Relaxed structures from a DFT study of SiHF3 adsorbed on Si-terminated C49-TiSi2(021) (axes a < c < b)

They can include metastable forms and reference structures, such as a clean host or a free molecule. Learned potentials proposed many of the starting structures, and made any amorphous part.

A slab (F3HSi61Ti30), relaxed in rev-vdW-DF2 with the first 50 atoms held:
95
Lattice="11.7086 0 0 -1.6479 11.592 0 0 0 27.5" pbc="T T F"
Si 1.822 2.099 6
Si 10.859 4.418 6
Si 8.188 6.736 6
Si 5.517 9.055 6
Si 2.845 11.373 6
Si 8.806 2.053 6.371
Si 6.135 4.371 6.371
Si 3.464 6.689 6.371
Si 0.793 9.008 6.371
Si 9.83 11.326 6.371
Ti 7.108 0.096 7.026
Ti 4.437 2.414 7.026
Ti 1.766 4.732 7.026
Ti -0.906 7.051 7.026
Ti 8.132 9.369 7.026
Ti 11.299 2.226 7.299
Ti 8.627 4.544 7.299
Ti 5.956 6.863 7.299
Ti 3.285 9.181 7.299
Ti 0.614 11.499 7.299
Si 9.6 0.269 7.954
Si 6.929 2.587 7.954
Si 4.258 4.906 7.954
Si 1.586 7.224 7.954
Si -1.085 9.543 7.954
Si 4.876 0.222 8.325
Si 2.205 2.541 8.325
Si -0.466 4.859 8.325
Si 8.571 7.177 8.325
Si 5.9 9.496 8.325
Si 0.732 0.844 9.162
Si 9.77 3.162 9.162
Si 7.098 5.481 9.162
Si 4.427 7.799 9.162
Si 1.756 10.117 9.162
Si 7.717 0.797 9.533
Si 5.045 3.115 9.533
Si 2.374 5.434 9.533
Si -0.297 7.752 9.533
Si 8.74 10.07 9.533
Ti 3.347 1.158 10.188
Ti 0.676 3.477 10.188
Ti 9.713 5.795 10.188
Ti 7.042 8.114 10.188
Ti 4.371 10.432 10.188
Ti 10.209 0.97 10.46
Ti 7.538 3.289 10.46
Ti 4.866 5.607 10.46
Ti 2.195 7.926 10.46
Ti -0.476 10.244 10.46
Si 5.844 1.337 11.136
Si 3.173 3.656 11.137
Si 0.502 5.974 11.137
Si 9.539 8.292 11.135
Si 6.867 10.611 11.135
Si 1.149 1.324 11.516
Si 10.186 3.642 11.516
Si 7.515 5.959 11.515
Si 4.843 8.279 11.515
Si 2.172 10.597 11.516
Si 8.715 1.947 12.326
Si 6.044 4.265 12.325
Si 3.372 6.584 12.325
Si 0.701 8.902 12.326
Si 9.739 11.221 12.326
Si 3.926 1.825 12.814
Si 1.254 4.143 12.814
Si 10.291 6.461 12.814
Si 7.62 8.78 12.809
Si 4.949 11.098 12.814
Ti 11.251 2.171 13.337
Ti 8.579 4.488 13.336
Ti 5.908 6.807 13.332
Ti 3.236 9.126 13.336
Ti 0.565 11.445 13.337
Ti 6.462 2.049 13.617
Ti 3.791 4.368 13.617
Ti 1.119 6.686 13.617
Ti 10.155 9.003 13.614
Ti 7.484 11.321 13.614
Si 4.794 0.126 14.367
Si 2.123 2.446 14.367
Si -0.55 4.764 14.367
Si 8.484 7.082 14.363
Si 5.818 9.396 14.362
Si 8.887 2.145 14.642
Si 6.216 4.465 14.642
Si 3.546 6.783 14.642
Si 0.873 9.101 14.642
Si 9.909 11.418 14.643
H 7.335 8.48 17.524
F 6.867 6.006 17.645
F 4.942 7.699 17.654
Si 6.447 7.468 18.105
F 6.495 7.513 19.688

A slab (F3HSi61Ti30), relaxed in rev-vdW-DF2 with the first 50 atoms held:
95
Lattice="11.7086 0 0 -1.6479 11.592 0 0 0 27.5" pbc="T T F"
Si 1.822 2.099 6
Si 10.859 4.418 6
Si 8.188 6.736 6
Si 5.517 9.055 6
Si 2.845 11.373 6
Si 8.806 2.053 6.371
Si 6.135 4.371 6.371
Si 3.464 6.689 6.371
Si 0.793 9.008 6.371
Si 9.83 11.326 6.371
Ti 7.108 0.096 7.026
Ti 4.437 2.414 7.026
Ti 1.766 4.732 7.026
Ti -0.906 7.051 7.026
Ti 8.132 9.369 7.026
Ti 11.299 2.226 7.299
Ti 8.627 4.544 7.299
Ti 5.956 6.863 7.299
Ti 3.285 9.181 7.299
Ti 0.614 11.499 7.299
Si 9.6 0.269 7.954
Si 6.929 2.587 7.954
Si 4.258 4.906 7.954
Si 1.586 7.224 7.954
Si -1.085 9.543 7.954
Si 4.876 0.222 8.325
Si 2.205 2.541 8.325
Si -0.466 4.859 8.325
Si 8.571 7.177 8.325
Si 5.9 9.496 8.325
Si 0.732 0.844 9.162
Si 9.77 3.162 9.162
Si 7.098 5.481 9.162
Si 4.427 7.799 9.162
Si 1.756 10.117 9.162
Si 7.717 0.797 9.533
Si 5.045 3.115 9.533
Si 2.374 5.434 9.533
Si -0.297 7.752 9.533
Si 8.74 10.07 9.533
Ti 3.347 1.158 10.188
Ti 0.676 3.477 10.188
Ti 9.713 5.795 10.188
Ti 7.042 8.114 10.188
Ti 4.371 10.432 10.188
Ti 10.209 0.97 10.46
Ti 7.538 3.289 10.46
Ti 4.866 5.607 10.46
Ti 2.195 7.926 10.46
Ti -0.476 10.244 10.46
Si 5.844 1.337 11.136
Si 3.173 3.655 11.135
Si 0.501 5.974 11.135
Si 9.539 8.293 11.137
Si 6.868 10.611 11.137
Si 1.149 1.323 11.515
Si 10.185 3.642 11.515
Si 7.514 5.96 11.516
Si 4.843 8.279 11.516
Si 2.172 10.597 11.516
Si 8.714 1.947 12.325
Si 6.043 4.266 12.326
Si 3.373 6.584 12.327
Si 0.701 8.902 12.326
Si 9.738 11.22 12.325
Si 3.925 1.824 12.814
Si 1.254 4.143 12.809
Si 10.291 6.461 12.814
Si 7.62 8.78 12.814
Si 4.949 11.098 12.814
Ti 11.251 2.171 13.333
Ti 8.579 4.489 13.336
Ti 5.908 6.808 13.338
Ti 3.237 9.126 13.337
Ti 0.565 11.444 13.336
Ti 6.461 2.049 13.617
Ti 3.789 4.366 13.614
Ti 1.118 6.684 13.614
Ti 10.156 9.004 13.617
Ti 7.486 11.323 13.617
Si 4.793 0.127 14.367
Si 2.118 2.445 14.362
Si -0.548 4.759 14.362
Si 8.489 7.081 14.367
Si 5.817 9.401 14.367
Si 8.888 2.146 14.642
Si 6.215 4.464 14.643
Si 3.543 6.781 14.643
Si 0.873 9.1 14.643
Si 9.911 11.42 14.642
H 0.982 3.861 17.524
F 0.532 1.384 17.648
F 10.303 3.063 17.651
Si 0.101 2.843 18.105
F 0.145 2.891 19.688

A slab (F3HSi61Ti30), relaxed in rev-vdW-DF2 with the first 50 atoms held:
95
Lattice="11.7086 0 0 -1.6479 11.592 0 0 0 27.5" pbc="T T F"
Si 1.822 2.099 6
Si 10.859 4.418 6
Si 8.188 6.736 6
Si 5.517 9.055 6
Si 2.845 11.373 6
Si 8.806 2.053 6.371
Si 6.135 4.371 6.371
Si 3.464 6.689 6.371
Si 0.793 9.008 6.371
Si 9.83 11.326 6.371
Ti 7.108 0.096 7.026
Ti 4.437 2.414 7.026
Ti 1.766 4.732 7.026
Ti -0.906 7.051 7.026
Ti 8.132 9.369 7.026
Ti 11.299 2.226 7.299
Ti 8.627 4.544 7.299
Ti 5.956 6.863 7.299
Ti 3.285 9.181 7.299
Ti 0.614 11.499 7.299
Si 9.6 0.269 7.954
Si 6.929 2.587 7.954
Si 4.258 4.906 7.954
Si 1.586 7.224 7.954
Si -1.085 9.543 7.954
Si 4.876 0.222 8.325
Si 2.205 2.541 8.325
Si -0.466 4.859 8.325
Si 8.571 7.177 8.325
Si 5.9 9.496 8.325
Si 0.732 0.844 9.162
Si 9.77 3.162 9.162
Si 7.098 5.481 9.162
Si 4.427 7.799 9.162
Si 1.756 10.117 9.162
Si 7.717 0.797 9.533
Si 5.045 3.115 9.533
Si 2.374 5.434 9.533
Si -0.297 7.752 9.533
Si 8.74 10.07 9.533
Ti 3.347 1.158 10.188
Ti 0.676 3.477 10.188
Ti 9.713 5.795 10.188
Ti 7.042 8.114 10.188
Ti 4.371 10.432 10.188
Ti 10.209 0.97 10.46
Ti 7.538 3.289 10.46
Ti 4.866 5.607 10.46
Ti 2.195 7.926 10.46
Ti -0.476 10.244 10.46
Si 5.844 1.337 11.135
Si 3.172 3.656 11.137
Si 0.501 5.974 11.137
Si 9.539 8.292 11.137
Si 6.868 10.61 11.135
Si 1.148 1.323 11.516
Si 10.186 3.642 11.516
Si 7.514 5.96 11.516
Si 4.843 8.278 11.515
Si 2.171 10.597 11.515
Si 8.715 1.947 12.326
Si 6.044 4.265 12.326
Si 3.372 6.583 12.325
Si 0.7 8.902 12.325
Si 9.738 11.221 12.326
Si 3.925 1.824 12.814
Si 1.254 4.143 12.814
Si 10.291 6.462 12.814
Si 7.619 8.78 12.814
Si 4.949 11.098 12.809
Ti 11.251 2.171 13.337
Ti 8.58 4.489 13.337
Ti 5.908 6.807 13.336
Ti 3.237 9.126 13.333
Ti 0.565 11.444 13.336
Ti 6.461 2.047 13.614
Ti 3.79 4.367 13.617
Ti 1.12 6.687 13.617
Ti 10.156 9.004 13.617
Ti 7.484 11.322 13.614
Si 4.794 0.122 14.363
Si 2.122 2.445 14.367
Si -0.548 4.764 14.367
Si 8.488 7.082 14.367
Si 5.812 9.4 14.363
Si 8.886 2.144 14.643
Si 6.216 4.463 14.643
Si 3.545 6.783 14.642
Si 0.874 9.101 14.642
Si 9.91 11.419 14.643
H 4.658 10.786 17.525
F 4.211 8.308 17.649
F 2.271 9.985 17.653
Si 3.778 9.767 18.106
F 3.823 9.815 19.689
